Relaxed structures from a DFT study of HCl adsorbed on Cu(111)

They can include metastable forms and reference structures, such as a clean host or a free molecule. Learned potentials proposed many of the starting structures, and made any amorphous part.

A slab (ClCu64H), relaxed in rev-vdW-DF2 with the first 32 atoms held:
66
Lattice="10.2041 0 0 -5.102 8.837 0 0 0 22.5" pbc="T T F"
Cu 1.276 0.736 6
Cu 3.826 0.736 6
Cu 6.378 0.736 6
Cu 8.929 0.736 6
Cu 0 2.946 6
Cu 2.551 2.946 6
Cu 5.102 2.946 6
Cu 7.653 2.946 6
Cu -1.276 5.155 6
Cu 1.275 5.155 6
Cu 3.826 5.155 6
Cu 6.378 5.155 6
Cu -2.551 7.364 6
Cu 0 7.364 6
Cu 2.551 7.364 6
Cu 5.102 7.364 6
Cu 0 0 8.083
Cu 2.551 0 8.083
Cu 5.102 0 8.083
Cu 7.653 0 8.083
Cu -1.276 2.209 8.083
Cu 1.275 2.209 8.083
Cu 3.826 2.209 8.083
Cu 6.378 2.209 8.083
Cu -2.551 4.418 8.083
Cu 0 4.418 8.083
Cu 2.551 4.418 8.083
Cu 5.102 4.418 8.083
Cu -3.827 6.628 8.083
Cu -1.276 6.628 8.083
Cu 1.276 6.628 8.083
Cu 3.826 6.628 8.083
Cu -0.033 1.492 10.149
Cu 2.517 1.492 10.149
Cu 5.069 1.493 10.146
Cu 7.62 1.493 10.149
Cu -1.309 3.701 10.149
Cu 1.242 3.701 10.149
Cu 6.344 3.701 10.15
Cu -2.584 5.911 10.15
Cu -0.034 5.91 10.149
Cu 5.069 5.911 10.15
Cu -1.31 8.119 10.146
Cu 1.243 8.119 10.146
Cu 3.793 3.702 10.15
Cu 2.518 5.91 10.15
Cu -3.86 8.12 10.15
Cu 3.793 8.12 10.15
Cu 1.235 0.76 12.209
Cu 3.787 0.759 12.205
Cu 6.337 0.76 12.205
Cu 8.888 0.76 12.209
Cu -0.041 2.969 12.209
Cu 2.51 2.969 12.209
Cu 5.062 2.97 12.209
Cu 7.613 2.969 12.209
Cu -1.316 5.178 12.209
Cu 1.235 5.178 12.209
Cu 3.786 5.178 12.209
Cu 6.337 5.178 12.21
Cu -2.592 7.388 12.21
Cu -0.041 7.388 12.205
Cu 2.511 7.388 12.209
Cu 5.062 7.388 12.209
H 5.045 0.013 14.288
Cl 5.087 0.024 15.606

A slab (ClCu64H), relaxed in rev-vdW-DF2 with the first 32 atoms held:
66
Lattice="10.2041 0 0 -5.102 8.837 0 0 0 22.5" pbc="T T F"
Cu 1.276 0.736 6
Cu 3.826 0.736 6
Cu 6.378 0.736 6
Cu 8.929 0.736 6
Cu 0 2.946 6
Cu 2.551 2.946 6
Cu 5.102 2.946 6
Cu 7.653 2.946 6
Cu -1.276 5.155 6
Cu 1.275 5.155 6
Cu 3.826 5.155 6
Cu 6.378 5.155 6
Cu -2.551 7.364 6
Cu 0 7.364 6
Cu 2.551 7.364 6
Cu 5.102 7.364 6
Cu 0 0 8.083
Cu 2.551 0 8.083
Cu 5.102 0 8.083
Cu 7.653 0 8.083
Cu -1.276 2.209 8.083
Cu 1.275 2.209 8.083
Cu 3.826 2.209 8.083
Cu 6.378 2.209 8.083
Cu -2.551 4.418 8.083
Cu 0 4.418 8.083
Cu 2.551 4.418 8.083
Cu 5.102 4.418 8.083
Cu -3.827 6.628 8.083
Cu -1.276 6.628 8.083
Cu 1.276 6.628 8.083
Cu 3.826 6.628 8.083
Cu -0.034 1.492 10.15
Cu 2.517 1.492 10.149
Cu 5.068 1.492 10.145
Cu 7.62 1.493 10.148
Cu -1.309 3.702 10.15
Cu 1.242 3.702 10.15
Cu 3.792 3.702 10.149
Cu 6.345 3.702 10.149
Cu -2.584 5.911 10.149
Cu -0.034 5.911 10.15
Cu 2.517 5.91 10.15
Cu 5.069 5.91 10.15
Cu -3.86 8.12 10.15
Cu -1.309 8.119 10.149
Cu 1.242 8.119 10.148
Cu 3.793 8.12 10.15
Cu 1.235 0.759 12.208
Cu 3.787 0.76 12.205
Cu 6.336 0.76 12.204
Cu 8.888 0.76 12.209
Cu -0.041 2.969 12.209
Cu 2.51 2.969 12.21
Cu 5.061 2.968 12.205
Cu 7.613 2.969 12.21
Cu -1.316 5.179 12.209
Cu 1.235 5.179 12.209
Cu 3.786 5.178 12.209
Cu 6.337 5.178 12.209
Cu -2.592 7.388 12.209
Cu -0.041 7.387 12.21
Cu 2.51 7.388 12.209
Cu 5.061 7.388 12.21
H 5.088 1.487 14.29
Cl 5.083 1.522 15.609

A slab (ClCu64H), relaxed in rev-vdW-DF2 with the first 32 atoms held:
66
Lattice="10.2041 0 0 -5.102 8.837 0 0 0 22.5" pbc="T T F"
Cu 1.276 0.736 6
Cu 3.826 0.736 6
Cu 6.378 0.736 6
Cu 8.929 0.736 6
Cu 0 2.946 6
Cu 2.551 2.946 6
Cu 5.102 2.946 6
Cu 7.653 2.946 6
Cu -1.276 5.155 6
Cu 1.275 5.155 6
Cu 3.826 5.155 6
Cu 6.378 5.155 6
Cu -2.551 7.364 6
Cu 0 7.364 6
Cu 2.551 7.364 6
Cu 5.102 7.364 6
Cu 0 0 8.083
Cu 2.551 0 8.083
Cu 5.102 0 8.083
Cu 7.653 0 8.083
Cu -1.276 2.209 8.083
Cu 1.275 2.209 8.083
Cu 3.826 2.209 8.083
Cu 6.378 2.209 8.083
Cu -2.551 4.418 8.083
Cu 0 4.418 8.083
Cu 2.551 4.418 8.083
Cu 5.102 4.418 8.083
Cu -3.827 6.628 8.083
Cu -1.276 6.628 8.083
Cu 1.276 6.628 8.083
Cu 3.826 6.628 8.083
Cu -0.034 1.492 10.149
Cu 2.517 1.492 10.149
Cu 7.62 1.492 10.15
Cu -1.309 3.701 10.15
Cu 1.242 3.701 10.149
Cu 6.344 3.701 10.15
Cu -0.034 5.91 10.146
Cu 2.518 5.91 10.146
Cu -3.86 8.12 10.149
Cu -1.309 8.12 10.149
Cu 1.242 8.121 10.146
Cu 3.794 8.12 10.149
Cu 5.069 1.492 10.15
Cu 3.793 3.701 10.15
Cu -2.585 5.91 10.15
Cu 5.069 5.911 10.15
Cu 1.235 0.76 12.209
Cu 3.786 0.759 12.209
Cu 6.337 0.76 12.21
Cu 8.888 0.76 12.209
Cu -0.041 2.969 12.209
Cu 2.51 2.969 12.209
Cu 5.062 2.969 12.209
Cu 7.613 2.969 12.21
Cu -1.317 5.178 12.209
Cu 1.235 5.178 12.205
Cu 3.786 5.178 12.209
Cu 6.337 5.178 12.209
Cu -2.591 7.388 12.209
Cu -0.04 7.388 12.205
Cu 2.509 7.388 12.205
Cu 5.061 7.388 12.209
H 1.226 6.648 14.29
Cl 1.233 6.537 15.604

A slab (ClCu64H), relaxed in rev-vdW-DF2 with the first 32 atoms held:
66
Lattice="10.2041 0 0 -5.102 8.837 0 0 0 22.5" pbc="T T F"
Cu 1.276 0.736 6
Cu 3.826 0.736 6
Cu 6.378 0.736 6
Cu 8.929 0.736 6
Cu 0 2.946 6
Cu 2.551 2.946 6
Cu 5.102 2.946 6
Cu 7.653 2.946 6
Cu -1.276 5.155 6
Cu 1.275 5.155 6
Cu 3.826 5.155 6
Cu 6.378 5.155 6
Cu -2.551 7.364 6
Cu 0 7.364 6
Cu 2.551 7.364 6
Cu 5.102 7.364 6
Cu 0 0 8.083
Cu 2.551 0 8.083
Cu 5.102 0 8.083
Cu 7.653 0 8.083
Cu -1.276 2.209 8.083
Cu 1.275 2.209 8.083
Cu 3.826 2.209 8.083
Cu 6.378 2.209 8.083
Cu -2.551 4.418 8.083
Cu 0 4.418 8.083
Cu 2.551 4.418 8.083
Cu 5.102 4.418 8.083
Cu -3.827 6.628 8.083
Cu -1.276 6.628 8.083
Cu 1.276 6.628 8.083
Cu 3.826 6.628 8.083
Cu 2.518 1.492 10.15
Cu 5.069 1.492 10.15
Cu 7.619 1.491 10.149
Cu -1.308 3.701 10.146
Cu 6.343 3.701 10.146
Cu -2.584 5.912 10.146
Cu -0.033 5.911 10.149
Cu 2.518 5.911 10.149
Cu 5.068 5.911 10.149
Cu -1.309 8.12 10.15
Cu 1.242 8.12 10.149
Cu 3.793 8.12 10.149
Cu -0.034 1.492 10.15
Cu 1.242 3.702 10.15
Cu 3.793 3.701 10.15
Cu -3.86 8.12 10.15
Cu 1.235 0.759 12.209
Cu 3.786 0.759 12.21
Cu 6.337 0.759 12.209
Cu 8.888 0.759 12.209
Cu -0.04 2.969 12.209
Cu 2.511 2.969 12.209
Cu 5.061 2.969 12.21
Cu 7.612 2.969 12.204
Cu -1.317 5.178 12.205
Cu 1.235 5.178 12.209
Cu 3.786 5.178 12.209
Cu 6.338 5.178 12.205
Cu -2.592 7.388 12.21
Cu -0.04 7.388 12.209
Cu 2.51 7.387 12.209
Cu 5.061 7.387 12.209
H 7.593 4.413 14.287
Cl 7.632 4.396 15.606

A slab (ClCu64H), relaxed in rev-vdW-DF2 with the first 32 atoms held:
66
Lattice="10.2041 0 0 -5.102 8.837 0 0 0 22.5" pbc="T T F"
Cu 1.276 0.736 6
Cu 3.826 0.736 6
Cu 6.378 0.736 6
Cu 8.929 0.736 6
Cu 0 2.946 6
Cu 2.551 2.946 6
Cu 5.102 2.946 6
Cu 7.653 2.946 6
Cu -1.276 5.155 6
Cu 1.275 5.155 6
Cu 3.826 5.155 6
Cu 6.378 5.155 6
Cu -2.551 7.364 6
Cu 0 7.364 6
Cu 2.551 7.364 6
Cu 5.102 7.364 6
Cu 0 0 8.083
Cu 2.551 0 8.083
Cu 5.102 0 8.083
Cu 7.653 0 8.083
Cu -1.276 2.209 8.083
Cu 1.275 2.209 8.083
Cu 3.826 2.209 8.083
Cu 6.378 2.209 8.083
Cu -2.551 4.418 8.083
Cu 0 4.418 8.083
Cu 2.551 4.418 8.083
Cu 5.102 4.418 8.083
Cu -3.827 6.628 8.083
Cu -1.276 6.628 8.083
Cu 1.276 6.628 8.083
Cu 3.826 6.628 8.083
Cu -0.035 1.492 10.146
Cu 2.518 1.492 10.146
Cu -1.31 3.702 10.149
Cu 1.242 3.703 10.146
Cu 3.793 3.702 10.149
Cu 6.344 3.702 10.149
Cu -2.585 5.911 10.149
Cu 2.517 5.911 10.15
Cu 5.068 5.911 10.149
Cu -3.86 8.119 10.149
Cu 1.242 8.12 10.15
Cu 3.793 8.12 10.15
Cu 5.069 1.492 10.15
Cu 7.619 1.492 10.15
Cu -0.034 5.911 10.15
Cu -1.309 8.12 10.15
Cu 1.235 0.761 12.205
Cu 3.786 0.76 12.21
Cu 6.337 0.76 12.209
Cu 8.887 0.76 12.209
Cu -0.041 2.969 12.204
Cu 2.509 2.969 12.206
Cu 5.061 2.969 12.209
Cu 7.612 2.969 12.209
Cu -1.317 5.178 12.209
Cu 1.235 5.179 12.21
Cu 3.786 5.178 12.209
Cu 6.337 5.178 12.209
Cu -2.592 7.388 12.209
Cu -0.041 7.388 12.209
Cu 2.51 7.387 12.21
Cu 5.061 7.388 12.209
H 1.152 2.222 14.291
Cl 1.078 2.195 15.608
